Relaxed structures: R-3m RbNdSe2(10-14) on P63/mmc MoTe2(0001)

3 cells of RbNdSe2(10-14) on 11 of MoTe2(0001), with [20-2-1] along [5-4-10]; the film is strained by +1.8% and −3.7% in the plane and +0.6% along its normal. The learned potential PET-MAD placed the film on the substrate, for up to three pairs of terminations. DFT then relaxed up to 6 Å on each side of the interface, with the rest of the substrate held and the rest of the film rigid, and the same atoms of each slab alone.

The strained slab of R-3m RbNdSe2(10-14) alone (18 Nd, 18 Rb and 36 Se atoms), relaxed in r2SCAN+rVV10:
72
Lattice="-1.7729 9.2123 0 -12.4104 -3.0708 0 0 0 30.24" pbc="T T F"
Rb -12.563 1.802 6.927
Rb -8.426 2.825 6.922
Rb -4.288 3.85 6.927
Se -10.935 5 6.953
Se -6.799 6.024 6.95
Se -2.662 7.048 6.951
Se -10.047 -0.334 7.344
Se -5.91 0.69 7.345
Se -1.773 1.713 7.345
Nd -11.663 -2.873 7.389
Nd -7.526 -1.849 7.389
Nd -3.39 -0.826 7.389
Se -11.671 -2.744 10.234
Se -7.534 -1.72 10.234
Se -3.397 -0.697 10.234
Nd -10.058 -0.196 10.315
Nd -5.921 0.828 10.315
Nd -1.784 1.851 10.315
Rb -10.94 4.334 10.327
Rb -6.806 5.354 10.324
Rb -2.667 6.38 10.325
Se -12.568 1.25 10.51
Se -8.431 2.273 10.51
Se -4.294 3.297 10.51
Se -10.04 -0.232 13.314
Se -5.904 0.792 13.314
Se -1.767 1.815 13.314
Nd -12.554 1.249 13.523
Nd -8.417 2.273 13.523
Nd -4.28 3.296 13.523
Rb -13.442 5.855 13.523
Rb -9.305 6.879 13.523
Rb -5.169 7.902 13.523
Se -10.933 3.755 13.731
Se -6.796 4.778 13.731
Se -2.659 5.802 13.731
Se -12.489 1.233 16.512
Se -8.352 2.256 16.512
Se -4.216 3.28 16.512
Rb -9.981 -0.869 16.721
Rb -5.844 0.155 16.721
Rb -1.708 1.178 16.721
Nd -10.866 3.738 16.721
Nd -6.729 4.761 16.721
Nd -2.592 5.785 16.721
Se -13.382 5.219 16.929
Se -9.245 6.243 16.929
Se -5.108 7.266 16.929
Se -10.861 3.752 19.784
Se -6.724 4.776 19.784
Se -2.587 5.799 19.784
Rb -12.496 0.687 19.97
Rb -8.359 1.711 19.97
Rb -4.222 2.734 19.97
Nd -13.373 5.234 19.985
Nd -9.236 6.258 19.985
Nd -5.099 7.282 19.985
Se -9.986 -1.405 20.085
Se -5.85 -0.382 20.085
Se -1.713 0.642 20.085
Nd -10 -1.267 23.006
Nd -5.864 -0.243 23.006
Nd -1.727 0.78 23.006
Se -13.389 5.375 22.991
Se -9.253 6.399 22.991
Se -5.116 7.423 22.991
Se -12.502 0.11 23.389
Se -8.365 1.134 23.389
Se -4.228 2.157 23.389
Rb -10.884 3.257 23.355
Rb -6.747 4.28 23.355
Rb -2.61 5.304 23.355
